Relaxed structures: amorphous SiO2/HfO2 with an oxide layer of 75% Ba and 25% Pa

Each slab has the added oxide between SiO2 below and HfO2 above. Learned potentials melted, quenched and relaxed it. DFT then relaxed only its middle, for up to 12 steps.

A slab (Ba6Hf24O107Pa2Si24), relaxed in r2SCAN:
163
Lattice="10.5 0 0 0 10.5 0 0 0 31" pbc="T T F"
O 4.485 0.013 5.401
O 4.401 7.62 5.464
O 4.502 2.638 5.948
O 2.312 8.982 6.041
Si 3.951 9.093 6
O 3.802 5.15 6.143
Si 5.057 1.201 6.398
O 6.688 1.162 6.563
Si 4.222 6.594 6.745
O 2.048 3.235 6.776
Si 3.596 3.694 6.792
O 0.42 6.954 7.178
Si 1.615 8.083 7.251
O 10.227 4.294 7.401
O 8.996 0.065 7.45
O 5.656 6.439 7.487
O 4.698 9.013 7.464
O 8.428 6.353 7.677
O 2.917 7.122 7.659
Si 7.608 0.792 7.879
O 4.47 0.941 7.916
Si 0.862 3.185 7.876
Si 9.959 5.845 7.917
O 0.477 1.61 8.059
O 0.916 9.347 8.052
Si 10.395 0.1 8.313
O 4.059 3.789 8.339
Si 6.963 6.134 8.379
Si 5.059 10.08 8.612
O 6.933 4.547 8.67
O 8.03 2.126 8.751
O 6.671 10.283 8.778
O 1.39 3.783 9.303
O 10.388 5.979 9.475
Si 4.095 2.861 9.637
Si 7.081 3.197 9.554
O 3.081 1.574 9.696
O 5.645 2.41 9.789
O 9.929 0.09 9.898
O 6.744 6.783 9.874
O 4.743 9.778 10.149
Si 0.517 4.724 10.291
O 9.791 3.835 10.756
O 3.725 3.764 10.941
Si 2.551 0.817 11.011
O 7.511 3.39 11.072
O 4.464 7.407 11.18
O 2.582 9.69 11.209
O 1.113 1.435 11.332
Si 10.19 0.633 11.441
Si 6.064 6.921 11.385
Si 4.092 8.975 11.434
O 1.328 5.311 11.556
O 9.121 1.718 12.093
Si 8.903 3.389 12.09
O 3.54 1.435 12.176
O 6.806 8.08 12.191
O 6.125 5.568 12.338
Si 3.593 3.081 12.39
O 10.393 9.969 12.47
Ba 6.363 1.012 12.574
O 4.534 9.425 12.914
Si 1.151 4.63 13.036
Ba 9.299 7.902 13.039
O 2.221 3.413 13.177
O 10.147 4.097 13.166
O 4.837 3.265 13.323
O 7.821 3.721 13.38
Si 6.898 5.054 13.742
O 1.599 5.788 14.079
Ba 1.962 0.319 14.285
O 7.67 6.358 14.3
O 7.194 9.66 14.267
Pa 5.862 8.339 14.621
O 4.213 6.786 14.671
O 5.529 1.341 15.124
O 6.159 4.517 15.11
Si 2.822 6.085 15.184
O 10.109 0.53 15.344
Hf 4.697 3.106 15.379
O 9.735 8.367 15.604
Ba 8.289 2.087 15.868
O 3.233 4.641 15.862
O 0.351 3.428 16.091
O 4.362 9.324 16.103
O 3.134 1.919 16.181
O 2.087 7.057 16.212
Si 10.274 9.727 16.261
Ba 9.807 6.031 16.427
O 1.394 9.619 16.474
O 6.758 7.83 16.593
O 6.875 0.04 17.135
Hf 5.038 0.689 17.139
O 5.445 2.845 17.296
Pa 1.765 3.157 17.394
Ba 5.491 5.802 17.373
Hf 2.855 8.586 17.386
O 9.541 10.006 17.744
Hf 7.547 8.943 18.105
O 1.093 5.013 18.209
O 3.537 10.351 18.33
O 8.949 2.668 18.422
O 3.494 6.978 18.552
O 8.98 7.506 18.574
O 1.154 1.356 18.815
O 3.411 3.816 18.753
O 1.595 8.821 19.039
O 5.517 1.135 19.207
O 6.696 4.583 19.213
Hf 9.642 0.994 19.294
Hf 5.297 3.091 19.489
O 6.008 8.527 19.46
Hf 2.453 5.59 19.598
Hf 10.35 8.107 19.844
O 8.001 10.333 19.793
Hf 2.314 0.054 19.917
Hf 8.398 3.823 20.075
O 1.087 6.761 20.59
O 0.171 10.017 20.662
O 4.223 5.492 20.781
Hf 6.195 10.392 20.794
O 9.633 2.296 20.856
O 6.908 2.663 20.889
O 1.703 4.113 21.031
O 9.311 5.265 20.958
Hf 5.412 7.21 21.067
O 4.129 0.03 21.362
O 4.425 2.832 21.361
O 1.879 1.211 21.486
O 9.533 7.956 21.743
O 6.664 8.722 21.867
O 3.931 7.916 22.027
Hf 0.631 2.701 22.151
Hf 3.287 4.347 22.372
Hf 0.198 6.119 22.457
O 6.504 6.365 22.57
Hf 5.958 2.687 22.734
Hf 0.09 9.62 22.734
O 6.795 0.564 22.759
O 2.251 5.934 22.904
Hf 3.154 0.843 23.139
O 10.344 4.268 23.185
Hf 8.016 7.886 23.22
O 10.302 1.1 23.281
O 2.402 2.771 23.311
O 5.036 4.395 23.413
O 1.868 9.898 23.442
O 7.824 2.974 23.477
O 0.782 7.809 23.69
Hf 2.873 7.967 23.694
O 8.958 9.565 23.837
O 9.08 6.308 23.926
O 4.87 1.585 23.963
Hf 8.592 1.224 24.397
Hf 5.677 6.108 24.436
O 3.99 9.699 24.394
Hf 5.91 10.15 24.376
O 6.475 8.179 24.546
Hf 8.716 4.351 24.611
O 3.923 6.84 24.938
O 7.062 5.109 25.41
O 9.315 2.695 25.516
O 7.15 0.532 25.567

A slab (Ba6Hf24O107Pa2Si24), relaxed in r2SCAN:
163
Lattice="10.5 0 0 0 10.5 0 0 0 30" pbc="T T F"
O 0.985 2.749 5.29
O 1.237 5.369 5.416
O 4.037 5.784 5.487
O 2.299 7.861 5.641
O 2.121 0.061 5.663
O 10.129 0.573 5.664
O 9.185 4.072 5.872
Si 1.067 1.28 5.999
Si 0.334 4.105 5.987
O 6.572 4.59 5.975
Si 2.515 6.272 5.964
O 6.233 7.219 6.035
O 8.583 8.67 5.969
O 7.373 2.01 6.051
Si 5.492 5.781 6.301
Si 7.741 3.559 6.503
Si 1.964 9.177 6.538
O 6.373 9.893 6.508
Si 9.562 9.841 6.577
Si 7.108 8.425 6.668
Si 7.122 0.737 7.066
O 0.416 9.106 7.088
O 8.574 0.166 7.594
O 1.441 1.63 7.567
O 0.587 4.054 7.587
O 2.531 6.176 7.582
O 5.068 5.57 7.862
O 2.905 9.26 7.864
O 3.155 3.699 8.132
O 7.752 3.458 8.159
O 7.347 8.009 8.227
O 6.284 1.317 8.323
Si 1.657 3.068 8.304
Si 3.575 5.255 8.416
Si 7.354 2.257 9.307
Si 1.94 9.641 9.287
O 0.349 10.193 9.358
O 8.812 1.483 9.813
Si 7.192 8.288 9.805
O 1.448 2.788 9.884
O 3.401 5.781 9.913
O 1.943 8.184 9.938
O 8.155 9.55 9.98
O 2.674 0.37 10.101
Si 9.454 10.483 10.192
O 5.688 8.528 10.405
Ba 9.468 4.625 10.506
O 6.918 3.038 10.592
O 7.752 6.955 10.578
Si 2.46 6.859 10.742
Si 2.215 1.71 10.904
O 1.177 6.081 11.268
O 3.482 2.41 11.651
O 9.9 10.082 11.709
O 3.516 7.521 11.802
Si 4.987 8.192 11.875
O 1.145 1.47 12.089
Si 7.549 7.026 12.248
O 5.946 7.056 12.562
O 8.026 8.54 12.558
O 4.9 9.556 12.725
O 10.038 3.464 12.841
O 8.342 5.774 12.797
Si 9.18 9.545 13.076
Ba 7.124 3.163 13.181
Si 0.644 2.435 13.314
Si 3.486 2.55 13.293
O 8.667 0.452 13.727
Ba 0.378 6.005 13.665
O 2.037 3.219 13.789
O 4.501 3.659 13.843
O 3.515 1.026 13.911
Si 4.889 0.03 14.043
O 6.063 1.069 14.194
O 10.015 8.687 14.188
O 0.313 1.536 14.656
Si 9.241 1.169 15.092
O 2.516 6.266 15.124
O 7.305 8.371 15.114
O 4.651 9.623 15.38
O 8.46 2.513 15.459
Hf 3.702 4.648 15.539
O 5.282 5.738 15.869
O 9.223 0.045 16.256
O 10.39 6.495 16.273
Pa 9.053 8.302 16.311
Ba 2.283 0.402 16.44
Pa 5.723 7.744 16.372
O 3.82 2.914 16.542
Ba 6.516 1.318 16.859
Hf 1.817 6.822 16.935
O 7.646 6.831 17.002
O 3.447 8.14 17.326
O 2.629 5.027 17.368
O 0.563 8.735 17.397
O 6.782 9.26 17.512
Ba 8.865 4.453 17.626
O 2.017 1.81 18.605
O 8.501 2.254 18.618
Hf 3.451 3.325 18.561
O 4.958 1.893 18.8
O 5.444 7.304 18.922
O 1.765 7.113 19.062
O 8.86 8.027 19.168
O 4.791 4.562 19.4
Hf 3.59 8.308 19.374
Hf 0.321 8.793 19.434
Hf 6.886 8.821 19.475
O 2.172 9.703 19.845
O 7.412 5.264 19.936
O 10.25 5.287 19.886
O 4.974 9.675 19.942
O 10.257 0.086 19.957
O 7.331 0.08 20.125
O 2.287 4.14 20.067
Hf 1.634 1.199 20.436
Hf 8.76 1.562 20.352
Hf 5.408 1.135 20.533
Hf 5.569 5.895 20.456
Hf 1.59 5.782 20.604
Hf 8.829 6.432 20.608
O 3.585 7.02 20.942
O 3.519 1.849 21.056
O 0.067 2.333 21.08
O 6.967 2.344 21.113
O 7.019 7.548 21.095
O 0.122 7.569 21.104
O 1.784 0.94 22.709
O 5.293 0.944 22.707
O 8.794 0.943 22.703
O 1.782 6.192 22.711
O 5.292 6.197 22.707
O 8.789 6.196 22.714
O 1.787 3.464 22.909
O 5.29 3.468 22.899
O 8.788 3.471 22.901
O 1.797 8.717 22.906
O 5.296 8.72 22.898
O 8.799 8.718 22.906
Hf 0.036 2.35 23.192
Hf 3.54 2.353 23.195
Hf 7.041 2.352 23.188
Hf 0.046 7.601 23.2
Hf 3.546 7.604 23.193
Hf 7.046 7.603 23.194
Hf 1.788 4.936 24.294
Hf 5.291 4.938 24.288
Hf 8.788 4.936 24.294
Hf 1.797 10.186 24.295
Hf 5.299 10.186 24.29
Hf 8.799 10.189 24.29
O 0.04 0.975 24.664
O 3.542 0.977 24.663
O 7.05 0.977 24.658
O 0.034 3.784 24.721
O 3.542 3.788 24.72
O 7.038 3.787 24.717
O 0.04 6.225 24.671
O 3.538 6.228 24.661
O 7.037 6.229 24.666
O 0.051 9.033 24.727
O 3.552 9.036 24.721
O 7.045 9.036 24.719

A slab (Ba6Hf24O107Pa2Si24), relaxed in r2SCAN:
163
Lattice="10.5 0 0 0 10.5 0 0 0 30" pbc="T T F"
O 5.09 1.649 5.382
O 2.459 2.173 5.398
O 3.092 10.142 5.365
O 7.808 2.2 5.647
O 2.63 7.328 5.672
Si 3.602 1.123 5.867
O 6.095 4.151 5.909
O 10.441 2.784 5.962
O 9.418 0.23 6.125
Si 6.279 2.517 6.099
O 2.141 4.635 6.055
O 0.182 6.115 6.117
Si 3.26 8.761 6.215
Si 1.507 3.139 6.294
Si 9.194 1.832 6.423
Si 1.749 6.162 6.448
O 4.846 8.746 6.438
O 8.343 5.433 6.554
O 9.32 8.074 6.682
Si 6.777 5.261 6.899
O 6.265 6.781 6.854
O 7.219 9.412 6.977
Si 9.443 6.507 7.053
Si 8.832 9.543 7.078
Si 6.088 8.315 7.344
O 3.617 1.126 7.498
O 6.202 2.205 7.698
O 2.619 8.9 7.693
O 1.699 2.822 7.889
O 8.988 1.961 8.048
O 1.749 6.509 8.055
O 6.53 4.688 8.399
Si 3.077 2.262 8.525
O 4.138 3.494 8.625
O 9.324 9.931 8.577
O 9.465 6.393 8.685
Si 5.746 3.326 8.776
Si 2.61 7.685 8.767
O 5.972 8.357 8.977
O 3.969 6.852 9.081
Si 9.319 0.892 9.298
Ba 10.225 3.982 9.739
O 2.773 1.532 9.941
O 0.072 1.486 10.006
Si 5.102 7.509 10.045
O 1.888 8.214 10.012
O 7.998 0.712 10.226
Si 9.093 7.285 10.199
O 6.071 2.979 10.316
O 8.097 8.545 10.489
O 8.433 5.954 10.83
O 5.874 6.446 10.979
O 4.231 8.418 11.04
O 10.32 7.683 11.133
Si 7.691 9.978 11.232
Si 2.267 0.835 11.355
Si 1.26 8.418 11.466
O 1.277 10.045 11.528
O 6.127 9.964 11.523
Si 7.194 6.022 11.914
O 3.688 0.308 12.042
Si 6.035 3.192 11.969
O 0.606 4.366 11.961
Si 4.705 9.523 12.156
O 6.986 4.481 12.292
O 1.727 1.956 12.388
O 9.53 2.313 12.512
O 4.617 3.411 12.635
O 8.437 10.369 12.649
O 6.869 1.962 12.668
O 1.818 7.592 12.678
Si 0.508 2.988 12.756
O 7.503 6.943 13.149
Si 8.332 1.448 13.187
Ba 3.896 6.245 13.251
O 4.753 8.835 13.567
Ba 10.319 6.357 13.974
O 0.645 3.315 14.329
Ba 4.015 1.667 14.529
O 8.431 1.591 14.792
Ba 6.609 8.282 15.331
O 1.41 8.124 15.57
O 5.811 0.224 15.713
O 4.576 6.01 15.702
O 0.458 0.667 15.876
O 5.915 2.96 16.122
O 9.324 7.724 16.125
Pa 0.148 2.655 16.298
Hf 7.183 1.308 16.428
O 10.177 4.913 16.388
O 2.416 2.873 16.51
O 7.336 5.859 16.456
Hf 0.183 9.2 16.498
Hf 5.684 4.785 16.758
O 8.396 10.146 17.034
O 8.739 2.626 17.357
Hf 8.987 6.191 17.379
Ba 2.71 6.808 17.48
O 4.167 4.639 18.205
O 1.024 8.725 18.252
O 0.958 1.739 18.401
O 6.264 8.399 18.473
O 6.844 1.283 18.639
Pa 2.792 3.015 18.566
O 1.434 4.626 18.571
O 6.599 4.611 18.666
Hf 7.888 9.516 18.834
O 9.069 7.834 18.949
O 9.157 5 19.095
Hf 7.99 3.211 19.159
O 4.141 6.666 19.91
O 4.352 10.088 19.915
O 9.486 10.235 19.924
O 4.316 2.731 20.005
Hf 0.241 8.451 20.063
Hf 5.543 1.109 20.246
Hf 0.304 1.2 20.233
Hf 0.277 4.661 20.199
Hf 5.337 5.028 20.174
Hf 5.285 8.28 20.2
O 9.545 2.825 20.336
O 0.973 6.573 20.542
O 1.597 3.017 20.652
O 6.745 3.005 20.745
O 6.569 6.514 20.733
O 6.825 9.927 20.683
O 1.427 10.039 20.707
O 0.277 1.272 22.323
O 5.526 1.267 22.335
O 0.272 4.768 22.324
O 5.522 4.762 22.337
O 0.274 8.269 22.325
O 5.523 8.258 22.337
O 2.806 1.266 22.519
O 8.055 1.265 22.529
O 2.802 4.771 22.521
O 8.049 4.762 22.537
O 2.804 8.269 22.521
O 8.052 8.264 22.532
Hf 1.688 3.018 22.803
Hf 6.938 3.012 22.824
Hf 1.687 6.519 22.805
Hf 6.938 6.513 22.823
Hf 1.689 10.019 22.805
Hf 6.941 10.014 22.819
Hf 4.272 1.265 23.916
Hf 9.53 1.266 23.914
Hf 4.271 4.766 23.918
Hf 9.529 4.763 23.916
Hf 4.271 8.265 23.918
Hf 9.528 8.265 23.915
O 0.325 3.018 24.281
O 3.125 3.017 24.332
O 5.567 3.012 24.296
O 8.382 3.012 24.349
O 0.324 6.516 24.282
O 3.125 6.519 24.337
O 5.568 6.511 24.296
O 8.383 6.516 24.345
O 0.323 10.02 24.28
O 3.124 10.017 24.34
O 5.567 10.015 24.286
O 8.381 10.016 24.345

A slab (Ba6Hf24O107Pa2Si24), relaxed in r2SCAN:
163
Lattice="10.5 0 0 0 10.5 0 0 0 30" pbc="T T F"
O 4.387 8.602 5.367
O 2.157 7.042 5.507
O 7.006 9.18 5.532
O 1.742 9.541 5.585
O 4.971 0.527 5.777
O 9.665 8.575 5.795
Si 2.89 8.423 5.942
Si 5.517 9.542 6.084
O 5.868 2.868 6.222
O 2.182 4.626 6.247
O 10.315 5.756 6.187
O 10.125 0.453 6.315
O 7.888 6.806 6.291
O 8.047 4.34 6.391
Si 8.16 8.385 6.366
Si 0.329 9.527 6.405
O 3.144 2.26 6.53
Si 1.388 6 6.484
Si 4.702 1.822 6.688
O 0.4 2.81 6.705
Si 8.85 5.644 6.855
Si 1.938 3.24 7.01
Si 7.188 3.207 7.113
Si 9.874 1.693 7.287
O 8.286 2.009 7.269
O 3.113 8.473 7.559
O 5.635 9.435 7.697
O 0.643 9.047 7.942
O 1.496 6.551 8.016
O 8.072 8.752 7.96
O 4.987 1.571 8.281
O 8.966 5.626 8.479
Si 1.843 8.073 8.484
O 1.97 3.516 8.594
O 6.578 3.609 8.583
O 10.328 1.296 8.771
Si 6.776 9.222 8.824
Si 5.468 2.674 9.354
O 7.145 0.051 9.582
O 4.184 3.569 9.743
Ba 4.305 6.295 9.685
O 6.295 8.111 9.894
Si 2.603 3.168 10.026
O 2.242 8.2 9.997
Si 9.277 5.703 10.095
Si 0.472 1.39 10.288
O 2.147 1.627 10.262
O 0.351 5.767 10.483
O 8.516 7.014 10.628
O 5.785 1.918 10.72
O 8.349 1.879 10.744
O 8.617 4.432 10.814
Si 7.086 0.956 10.906
O 0.124 0.038 11.042
O 0.072 2.731 11.125
O 2.316 4.181 11.215
Si 7.025 7.294 11.195
O 6.024 6.068 11.364
Si 9.037 3.08 11.598
Si 2.325 8.144 11.698
Si 1.293 5.369 11.791
O 2.525 6.508 11.852
O 3.612 8.9 12.147
O 6.868 0.182 12.265
O 0.861 8.449 12.297
O 7.167 8.154 12.527
Si 0.225 9.945 12.594
O 8.591 2.989 13.102
O 9.195 9.761 13.117
Ba 4.069 0.783 13.157
O 0.606 5.11 13.156
Si 7.589 9.556 13.277
O 1.223 0.277 13.496
O 5.521 2.911 13.537
Ba 4.838 5.37 13.618
Hf 7.175 3.022 14.573
O 6.86 9.724 14.649
O 7.334 4.951 14.804
O 3.935 1.135 15.724
Ba 0.062 5.622 15.673
O 3.069 4.818 15.846
O 8.362 1.989 15.85
O 9.922 8.573 16.032
Ba 1.405 10.393 16.043
O 4.99 6.54 16.149
O 5.675 3.556 16.274
O 2.294 7.359 16.424
Hf 3.724 2.94 16.567
Si 3.44 6.225 16.632
Hf 6.663 5.342 16.724
Ba 5.382 9.606 16.681
O 8.18 6.641 16.774
O 1.769 2.354 16.853
Pa 9.018 8.31 17.728
Hf 8.607 1.929 17.777
O 7.878 3.887 17.817
O 7.979 0.017 17.882
O 3.373 6.148 18.263
O 0.209 4.217 18.425
O 0.061 6.83 18.426
O 3.348 9.135 18.398
O 0.485 9.338 18.385
O 3.482 3.456 18.508
O 6.218 5.654 18.695
Hf 1.909 7.711 18.736
O 6.892 8.486 18.673
O 10.295 1.459 18.792
Hf 1.511 2.744 18.799
O 5.205 0.574 19.055
O 7.483 1.884 19.547
Pa 7.155 4.068 19.849
Hf 6.996 10.407 19.782
O 2.096 1.024 19.855
Hf 3.566 5.05 20.049
Hf 10.452 5.403 19.998
O 8.431 6.279 20.033
Hf 3.686 10.239 19.988
Hf 0.301 10.395 20.06
O 1.824 6.349 20.227
Hf 6.574 7.212 20.166
O 8.887 9.489 20.395
O 1.822 9.034 20.546
O 5.203 3.734 20.592
O 9.081 3.813 20.608
O 1.809 3.861 20.556
O 4.888 6.466 20.614
O 5.484 9.091 20.643
O 0.073 5.087 22.212
O 3.573 5.088 22.214
O 7.075 5.085 22.213
O 0.081 10.338 22.208
O 3.58 10.333 22.209
O 7.075 10.337 22.212
O 0.074 2.562 22.406
O 3.577 2.56 22.4
O 7.072 2.559 22.404
O 0.071 7.811 22.407
O 3.574 7.809 22.41
O 7.079 7.807 22.401
Hf 1.825 3.677 22.692
Hf 5.323 3.679 22.695
Hf 8.823 3.677 22.695
Hf 1.824 8.925 22.692
Hf 5.327 8.925 22.693
Hf 8.824 8.927 22.692
Hf 0.076 1.089 23.793
Hf 3.577 1.089 23.791
Hf 7.073 1.091 23.795
Hf 0.069 6.339 23.798
Hf 3.571 6.339 23.8
Hf 7.075 6.341 23.797
O 1.828 2.235 24.216
O 5.322 2.24 24.223
O 8.822 2.24 24.222
O 1.822 5.043 24.168
O 5.321 5.047 24.169
O 8.822 5.047 24.168
O 1.818 7.486 24.222
O 5.327 7.488 24.22
O 8.82 7.491 24.227
O 1.829 10.294 24.164
O 5.328 10.296 24.166
O 8.828 10.3 24.16

A slab (Ba6Hf24O107Pa2Si24), relaxed in r2SCAN:
163
Lattice="10.5 0 0 0 10.5 0 0 0 30" pbc="T T F"
O 1.002 2.716 5.408
O 2.278 7.878 5.429
O 2.104 0.169 5.471
O 9.487 4.816 5.525
O 1.642 5.239 5.537
O 3.65 2.209 5.673
O 10.461 9.365 5.732
Si 2.14 1.703 6.022
Si 0.465 4.179 5.95
Si 1.547 9.244 6.011
O 4.192 6.049 6.115
Si 2.596 6.413 6.135
O 9.032 7.354 6.116
O 7.857 9.764 6.079
O 6.905 5.936 6.173
O 5.622 3.816 6.272
O 6.033 1.217 6.445
Si 8.516 5.862 6.386
Si 9.152 8.893 6.544
Si 4.952 2.414 6.62
Si 5.515 5.344 6.788
Si 6.982 0.121 7.147
O 0.287 3.91 7.54
O 1.738 9.137 7.615
O 2.01 1.713 7.659
O 2.138 6.531 7.689
O 8.753 5.523 7.95
O 6.092 9.52 7.977
O 8.085 0.843 8.13
O 4.447 2.524 8.171
O 9.304 9.105 8.179
O 5.449 5.414 8.424
O 3.814 0.083 8.539
Si 2.284 7.912 8.512
Si 9.769 4.477 8.64
Si 3.244 1.565 8.701
O 3.886 8.082 8.761
Si 4.805 9.402 8.948
Si 9.084 10.448 9.1
O 9.156 3.258 9.479
O 10.422 0.615 9.563
O 10.458 5.452 9.769
O 2.477 4.893 9.902
O 1.576 7.558 9.927
Si 5.692 5.064 9.992
O 2.802 2.147 10.163
Si 1.342 5.981 10.346
O 7.139 4.483 10.362
O 8.2 9.991 10.429
O 5.174 9.537 10.494
O 4.746 3.849 10.582
Si 3.155 3.66 10.71
Si 8.243 3.357 10.817
O 5.357 6.359 10.9
O 7.49 1.931 11.134
Ba 1.087 0.255 11.631
Si 7.942 0.439 11.733
O 1.343 6.029 11.969
Si 5.211 9.637 12.102
O 8.91 3.786 12.188
O 2.691 3.759 12.252
Si 5.291 6.564 12.541
O 6.546 10.475 12.492
O 3.854 10.397 12.597
O 9.178 0.452 12.74
O 5.279 8.174 12.774
Si 2.373 5.216 13.004
O 3.826 5.956 13.034
Ba 6.082 3.197 13.338
O 6.479 5.828 13.3
Ba 9.34 5.736 13.482
O 1.869 1.055 13.962
Si 3.302 0.378 14.134
O 1.572 5.053 14.34
O 4.534 1.275 14.71
O 3.124 9.482 14.977
O 7.314 2.207 15.247
Ba 9.787 1.156 15.287
O 8.56 5.205 15.855
O 7.611 10.163 16.149
Pa 6.097 1.069 16.393
Ba 2.593 4.425 16.597
O 3.361 6.946 16.57
Ba 7.619 7.749 16.643
Pa 2.721 8.739 16.918
O 10.395 3.399 16.984
Si 9.612 4.854 16.993
O 0.122 6.156 17.116
O 0.893 9.83 17.09
O 5.08 2.846 17.17
O 4.786 9.91 17.231
O 9.091 4.829 18.605
O 6.548 1.118 18.8
O 9.301 1.166 18.754
O 9.283 8.24 18.781
O 3.914 4.809 18.918
O 1.374 8.099 18.902
O 6.494 8.085 18.946
O 1.299 1.314 18.953
O 1.186 4.672 19.042
O 6.41 4.836 18.984
O 3.961 8.186 18.987
O 4.055 1.212 19.109
Hf 10.486 2.886 19.129
Hf 0.017 10.004 19.055
Hf 5.125 3.034 19.172
Hf 10.496 6.52 19.172
Hf 5.118 9.966 19.309
Hf 5.126 6.449 19.433
Hf 7.868 1.198 20.356
Hf 7.799 4.72 20.418
Hf 7.894 8.238 20.439
Hf 2.598 1.25 20.507
O 8.965 3.009 20.487
Hf 2.544 4.706 20.52
Hf 2.57 8.202 20.549
O 8.957 6.439 20.578
O 8.98 9.973 20.585
O 3.69 3.031 20.705
O 6.462 2.932 20.832
O 1.158 9.93 20.816
O 3.69 9.929 20.782
O 1.159 2.949 20.933
O 1.17 6.492 20.921
O 3.716 6.458 20.852
O 6.472 9.957 20.881
O 6.432 6.465 20.969
O 2.321 1.215 22.59
O 7.568 1.211 22.578
O 2.324 4.713 22.597
O 7.571 4.718 22.581
O 2.321 8.208 22.59
O 7.569 8.21 22.585
O 5.041 1.204 22.778
O 10.297 1.213 22.78
O 5.046 4.707 22.787
O 10.298 4.71 22.784
O 5.045 8.204 22.784
O 10.296 8.211 22.778
Hf 0.914 2.962 23.078
Hf 6.157 2.955 23.062
Hf 0.915 6.461 23.075
Hf 6.163 6.456 23.072
Hf 0.912 9.961 23.07
Hf 6.159 9.956 23.067
Hf 3.577 1.203 24.175
Hf 8.824 1.21 24.164
Hf 3.58 4.704 24.18
Hf 8.825 4.71 24.167
Hf 3.577 8.202 24.175
Hf 8.827 8.21 24.167
O 7.532 2.963 24.529
O 7.534 6.462 24.546
O 2.285 9.96 24.541
O 7.533 9.966 24.536
O 2.285 2.955 24.553
O 4.729 2.95 24.597
O 9.973 2.959 24.599
O 2.285 6.462 24.552
O 4.729 6.452 24.602
O 9.974 6.462 24.593
O 4.728 9.953 24.6
O 9.974 9.96 24.593

A slab (Ba6Hf24O107Pa2Si24), relaxed in r2SCAN:
163
Lattice="10.5 0 0 0 10.5 0 0 0 30" pbc="T T F"
O 3.56 4.599 5.371
O 1.228 3.155 5.574
O 6.222 5.467 5.625
O 5.62 2.829 5.697
O 1.014 5.761 5.724
O 0.452 0.403 5.968
Si 5.069 4.354 6.017
Si 2.032 4.522 6.023
O 8.871 6.285 6.039
O 6.392 0.08 6.082
O 6.923 8.059 6.146
O 0.21 8.219 6.229
Si 7.275 6.494 6.38
Si 0.953 1.858 6.535
Si 10.4 6.647 6.525
Si 6.131 1.59 6.649
Si 10.399 9.663 6.901
Si 7.186 9.444 6.961
O 2.431 1.623 7.144
O 8.786 9.761 7.071
O 7.603 1.926 7.208
O 10.278 2.245 7.589
O 4.848 4.446 7.624
O 2.263 4.556 7.635
O 5.017 1.381 7.803
O 8.531 4.134 7.964
O 7.056 6.276 7.972
Si 8.781 2.547 8.096
O 0.083 6.417 8.135
Si 3.51 1.493 8.336
O 0.661 9.747 8.347
O 6.623 9.384 8.496
Si 3.548 4.322 8.593
Si 7.683 5.137 8.902
O 3.064 0.186 9.146
O 3.448 2.837 9.241
O 9.003 8.288 9.31
Si 9.838 6.899 9.533
O 8.682 2.082 9.59
Si 1.616 9.983 9.638
O 3.739 5.477 9.676
O 6.596 4.398 9.844
Si 7.565 8.944 9.792
O 8.773 5.753 9.939
O 2.11 8.694 10.496
O 0.823 0.489 10.641
O 7.793 10.325 10.615
Si 7.972 1.402 10.84
O 6.958 7.862 10.778
O 0.268 6.979 10.853
O 6.549 2.141 11.151
Si 6.293 3.8 11.345
Si 4.03 5.628 11.278
O 4.661 4.108 11.643
Si 1.63 7.536 11.614
Ba 3.895 0.795 11.825
O 2.592 6.217 11.754
O 5.12 6.609 11.885
O 9.126 1.563 11.966
Si 0.149 0.919 12.091
Si 6.052 7.957 12.19
O 5.229 9.302 12.161
O 7.152 4.291 12.554
O 1.191 2.027 12.666
O 1.367 8.098 13.069
O 10.472 10.232 13.125
Ba 8.952 5.906 13.239
O 7.03 7.721 13.455
O 5.189 1.371 13.766
Ba 7.771 0.131 14.136
Si 1.081 2.586 14.243
O 10.092 3.236 14.412
O 3.144 10.212 14.367
O 2.402 3.449 14.545
Hf 1.253 9.493 14.648
Ba 5.344 3.822 14.71
Si 4.474 0.479 14.922
O 1.296 1.396 15.369
O 10.095 5.892 15.588
O 5.624 10.081 15.617
O 7.574 5.014 15.68
O 10.059 9.896 15.724
O 7.351 2.185 15.901
O 1.597 7.951 15.923
O 4.204 1.549 16.145
Pa 9.022 3.765 16.349
Ba 6.644 7.688 16.457
Hf 2.441 2.729 16.626
O 3.733 4.245 16.758
O 0.922 4.058 16.923
O 7.784 10.039 16.895
Pa 0.766 6.405 17.109
Hf 6.164 1.095 17.197
Si 9.357 9.686 17.173
O 9.629 8.1 17.542
O 9.125 2.618 18.038
O 5.512 2.825 18.142
O 9.636 5.41 18.331
O 5.375 6.536 18.263
O 4.975 10.222 18.372
O 9.826 0.05 18.476
O 2.572 1.628 18.486
Hf 4.425 4.765 18.528
O 2.619 5.884 18.63
O 7.011 1.165 19.107
O 1.895 8.575 19.224
Hf 3.176 10.124 19.431
O 7.099 8.352 19.533
O 6.296 4.675 19.576
Hf 9.273 1.575 19.754
Hf 6.109 2.806 20.109
O 0.395 3.057 20.126
Hf 6.265 6.62 20.127
Hf 6.189 9.995 20.082
O 4.001 3.447 20.159
Hf 9.662 4.737 20.169
Hf 2.753 7.073 20.243
Ba 9.728 8.456 20.182
Hf 2.275 2.404 20.333
O 4.287 8.636 20.319
O 8.2 3.185 20.442
O 1.496 0.54 20.656
O 4.536 0.744 20.736
O 0.878 5.96 20.736
O 4.417 5.992 20.765
O 8.156 5.999 20.779
O 8.118 0.158 20.857
O 2.747 1.94 22.396
O 6.25 1.943 22.393
O 9.741 1.946 22.397
O 2.763 7.189 22.389
O 6.256 7.192 22.389
O 9.749 7.194 22.395
O 2.755 4.662 22.588
O 6.255 4.664 22.591
O 9.755 4.668 22.598
O 2.752 9.914 22.585
O 6.256 9.917 22.584
O 9.754 9.916 22.587
Hf 1.003 0.53 22.878
Hf 4.504 0.531 22.873
Hf 8.004 0.535 22.876
Hf 1.008 5.777 22.878
Hf 4.507 5.78 22.875
Hf 8.004 5.783 22.881
Hf 2.753 3.194 23.981
Hf 6.252 3.194 23.981
Hf 9.751 3.195 23.985
Hf 2.758 8.442 23.974
Hf 6.256 8.445 23.973
Hf 9.755 8.447 23.978
O 4.502 1.9 24.348
O 1.012 7.148 24.345
O 4.511 7.151 24.346
O 0.997 1.898 24.351
O 7.996 1.902 24.354
O 1.007 4.34 24.411
O 4.501 4.343 24.406
O 8.002 4.345 24.41
O 8.001 7.153 24.353
O 1.005 9.589 24.404
O 4.505 9.593 24.398
O 8.007 9.595 24.401
